Relaxed structures: Fm-3m Al(111) on Fm-3m KI(110)

10 cells of Al(111) on 2 of KI(110), with [1-21] along [1-10]; the film is strained by +1.8% and −0.3% in the plane and −0.4% along its normal. The learned potential PET-MAD placed the film on the substrate, for up to three pairs of terminations. DFT then relaxed up to 6 Å on each side of the interface, with the rest of the substrate held and the rest of the film rigid, and the same atoms of each slab alone.

The interface (Al60I16K16), relaxed in r2SCAN+rVV10:
92
Lattice="4.9589 0 0 0 14.0258 0 0 0 46.08" pbc="T T F"
I 2.484 0 7.032
I 2.484 7.013 7.032
K 2.48 3.503 7.145
K 2.48 10.516 7.145
K 0.004 0.001 9.454
I 0 3.508 9.496
K 0.004 7.014 9.454
I 0 10.521 9.496
I 2.479 0 11.972
K 2.479 3.506 11.972
I 2.479 7.013 11.972
K 2.479 10.519 11.972
K 0 0 14.451
I 0 3.506 14.451
K 0 7.013 14.451
I 0 10.519 14.451
I 2.479 0 16.931
K 2.479 3.506 16.931
I 2.479 7.013 16.931
K 2.479 10.519 16.931
K 0 0 19.41
I 0 3.506 19.41
K 0 7.013 19.41
I 0 10.519 19.41
I 2.476 0.007 21.888
K 2.476 3.518 21.875
I 2.483 7.02 21.855
K 2.476 10.522 21.875
K 0.009 7.024 24.241
K 4.953 0.012 24.291
I 4.953 3.558 24.269
I 4.952 10.491 24.27
Al 4.919 4.211 27.531
Al 4.919 9.835 27.531
Al 2.449 0.01 27.623
Al 2.441 2.816 27.648
Al 2.443 5.611 27.625
Al 2.443 8.435 27.625
Al 2.441 11.23 27.648
Al 4.926 1.418 27.69
Al 4.926 7.023 27.706
Al 4.926 12.628 27.689
Al 4.093 0.01 29.975
Al 1.621 1.415 29.975
Al 4.088 2.828 29.973
Al 1.597 4.219 29.96
Al 4.09 5.607 29.965
Al 1.625 7.023 29.967
Al 4.09 8.439 29.965
Al 1.597 9.827 29.96
Al 4.088 11.218 29.973
Al 1.62 12.631 29.975
Al 0.781 0.01 32.238
Al 3.26 1.412 32.238
Al 0.781 2.815 32.238
Al 3.26 4.217 32.238
Al 0.781 5.62 32.238
Al 3.26 7.022 32.238
Al 0.781 8.425 32.238
Al 3.26 9.828 32.238
Al 0.781 11.23 32.238
Al 3.26 12.633 32.238
Al 2.434 0.01 34.525
Al 4.913 1.412 34.525
Al 2.434 2.815 34.525
Al 4.913 4.217 34.525
Al 2.434 5.62 34.525
Al 4.913 7.022 34.525
Al 2.434 8.425 34.525
Al 4.913 9.828 34.525
Al 2.434 11.23 34.525
Al 4.913 12.633 34.525
Al 4.079 0.005 36.808
Al 1.599 1.408 36.808
Al 4.079 2.81 36.808
Al 1.599 4.213 36.808
Al 4.079 5.615 36.808
Al 1.599 7.018 36.808
Al 4.079 8.421 36.808
Al 1.599 9.823 36.808
Al 4.079 11.226 36.808
Al 1.599 12.628 36.808
Al 0.766 -0.001 39.116
Al 3.245 1.402 39.116
Al 0.766 2.804 39.116
Al 3.245 4.207 39.116
Al 0.766 5.609 39.116
Al 3.245 7.012 39.116
Al 0.766 8.415 39.116
Al 3.245 9.817 39.116
Al 0.766 11.22 39.116
Al 3.245 12.622 39.116

The strained slab of Fm-3m Al(111) alone (Al60), relaxed in r2SCAN+rVV10:
60
Lattice="4.9589 0 0 0 14.0258 0 0 0 25.6" pbc="T T F"
Al 2.433 0.01 7.057
Al 4.912 1.413 7.057
Al 2.433 2.815 7.057
Al 4.912 4.218 7.057
Al 2.433 5.62 7.057
Al 4.912 7.023 7.057
Al 2.433 8.426 7.057
Al 4.912 9.828 7.057
Al 2.433 11.231 7.057
Al 4.912 12.633 7.057
Al 4.078 0.01 9.387
Al 1.599 1.413 9.387
Al 4.078 2.815 9.387
Al 1.599 4.218 9.387
Al 4.078 5.62 9.387
Al 1.599 7.023 9.387
Al 4.078 8.426 9.387
Al 1.599 9.828 9.387
Al 4.078 11.231 9.387
Al 1.599 12.633 9.387
Al 0.764 0.01 11.657
Al 3.244 1.412 11.657
Al 0.764 2.815 11.657
Al 3.244 4.217 11.657
Al 0.764 5.62 11.657
Al 3.244 7.022 11.657
Al 0.764 8.425 11.657
Al 3.244 9.828 11.657
Al 0.764 11.23 11.657
Al 3.244 12.633 11.657
Al 2.417 0.01 13.944
Al 4.897 1.412 13.944
Al 2.417 2.815 13.944
Al 4.897 4.217 13.944
Al 2.417 5.62 13.944
Al 4.897 7.022 13.944
Al 2.417 8.425 13.944
Al 4.897 9.828 13.944
Al 2.417 11.23 13.944
Al 4.897 12.633 13.944
Al 4.062 0.005 16.227
Al 1.583 1.408 16.227
Al 4.062 2.81 16.227
Al 1.583 4.213 16.227
Al 4.062 5.615 16.227
Al 1.583 7.018 16.227
Al 4.062 8.421 16.227
Al 1.583 9.823 16.227
Al 4.062 11.226 16.227
Al 1.583 12.628 16.227
Al 0.75 -0.001 18.535
Al 3.229 1.402 18.535
Al 0.75 2.804 18.535
Al 3.229 4.207 18.535
Al 0.75 5.609 18.535
Al 3.229 7.012 18.535
Al 0.75 8.415 18.535
Al 3.229 9.817 18.535
Al 0.75 11.22 18.535
Al 3.229 12.622 18.535
